Relaxed structures: Nb15Ru

One point defect at a time was put into Nb15Ru: Nb vacancy (site 1 of 4); Nb vacancy (site 2 of 4). The perfect cell has 32 atoms. Its lattice was held, and the atoms relaxed.

Nb15Ru (Pm-3m), relaxed in r2SCAN:
{"group": "Pm-3m", "cell": {"a": 6.559}, "sites": [["Nb", "1a", 0, 0, 0], ["Nb", "3c", 0, 0.5, 0.5], ["Nb", "3d", 0, 0, 0.5], ["Nb", "8g", 0.2532, 0.2532, 0.2532], ["Ru", "1b", 0.5, 0.5, 0.5]]}

Nb15Ru (Pm-3m), relaxed in PBEsol:
{"group": "Pm-3m", "cell": {"a": 6.499}, "sites": [["Nb", "1a", 0, 0, 0], ["Nb", "3c", 0, 0.5, 0.5], ["Nb", "3d", 0, 0, 0.5], ["Nb", "8g", 0.2527, 0.2527, 0.2527], ["Ru", "1b", 0.5, 0.5, 0.5]]}

Nb15Ru (Pm-3m), relaxed in r2SCAN+D3(BJ):
{"group": "Pm-3m", "cell": {"a": 6.521}, "sites": [["Nb", "1a", 0, 0, 0], ["Nb", "3c", 0, 0.5, 0.5], ["Nb", "3d", 0, 0, 0.5], ["Nb", "8g", 0.253, 0.253, 0.253], ["Ru", "1b", 0.5, 0.5, 0.5]]}

A neutral Nb vacancy (site 1 of 4) in Nb15Ru (Pm-3m), 32-atom cell, relaxed in r2SCAN:
{"group": "Fm-3m", "cell": {"a": 13.117}, "sites": [["Nb", "4b", 0, 0, 0.5], ["Nb", "24d", 0, 0.25, 0.25], ["Nb", "24e", 0, 0, 0.2551], ["Nb", "32f", 0.1211, 0.1211, 0.1211], ["Nb", "32f", 0.1293, 0.1293, 0.3707], ["Ru", "8c", 0.25, 0.25, 0.25]]}

A neutral Nb vacancy (site 1 of 4) in Nb15Ru (Pm-3m), 32-atom cell, relaxed in PBEsol:
{"group": "Fm-3m", "cell": {"a": 12.999}, "sites": [["Nb", "4b", 0, 0, 0.5], ["Nb", "24d", 0, 0.25, 0.25], ["Nb", "24e", 0, 0, 0.2545], ["Nb", "32f", 0.1216, 0.1216, 0.1216], ["Nb", "32f", 0.1288, 0.1288, 0.3712], ["Ru", "8c", 0.25, 0.25, 0.25]]}

A neutral Nb vacancy (site 1 of 4) in Nb15Ru (Pm-3m), 32-atom cell, relaxed in r2SCAN+D3(BJ):
{"group": "Fm-3m", "cell": {"a": 13.042}, "sites": [["Nb", "4b", 0, 0, 0.5], ["Nb", "24d", 0, 0.25, 0.25], ["Nb", "24e", 0, 0, 0.255], ["Nb", "32f", 0.121, 0.121, 0.121], ["Nb", "32f", 0.1293, 0.1293, 0.3707], ["Ru", "8c", 0.25, 0.25, 0.25]]}

A neutral Nb vacancy (site 2 of 4) in Nb15Ru (Pm-3m), 32-atom cell, relaxed in r2SCAN:
{"group": "I4/mmm", "cell": {"a": 9.275, "c": 13.117}, "sites": [["Nb", "2b", 0, 0, 0.5], ["Nb", "4c", 0, 0.5, 0], ["Nb", "4d", 0, 0.5, 0.25], ["Nb", "8f", 0.25, 0.25, 0.25], ["Nb", "8h", 0.2459, 0.2459, 0.5], ["Nb", "16n", 0, 0.237, 0.1232], ["Nb", "16n", 0, 0.2523, 0.3722], ["Ru", "4e", 0, 0, 0.2506]]}

A neutral Nb vacancy (site 2 of 4) in Nb15Ru (Pm-3m), 32-atom cell, relaxed in PBEsol:
{"group": "I4/mmm", "cell": {"a": 9.191, "c": 12.999}, "sites": [["Nb", "2b", 0, 0, 0.5], ["Nb", "4c", 0, 0.5, 0], ["Nb", "4d", 0, 0.5, 0.25], ["Nb", "8f", 0.25, 0.25, 0.25], ["Nb", "8h", 0.2462, 0.2462, 0.5], ["Nb", "16n", 0, 0.2378, 0.1232], ["Nb", "16n", 0, 0.2523, 0.3725], ["Ru", "4e", 0, 0, 0.2516]]}

A neutral Nb vacancy (site 2 of 4) in Nb15Ru (Pm-3m), 32-atom cell, relaxed in r2SCAN+D3(BJ):
{"group": "I4/mmm", "cell": {"a": 9.222, "c": 13.042}, "sites": [["Nb", "2b", 0, 0, 0.5], ["Nb", "4c", 0, 0.5, 0], ["Nb", "4d", 0, 0.5, 0.25], ["Nb", "8f", 0.25, 0.25, 0.25], ["Nb", "8h", 0.246, 0.246, 0.5], ["Nb", "16n", 0, 0.2368, 0.1229], ["Nb", "16n", 0, 0.2523, 0.3722], ["Ru", "4e", 0, 0, 0.2508]]}
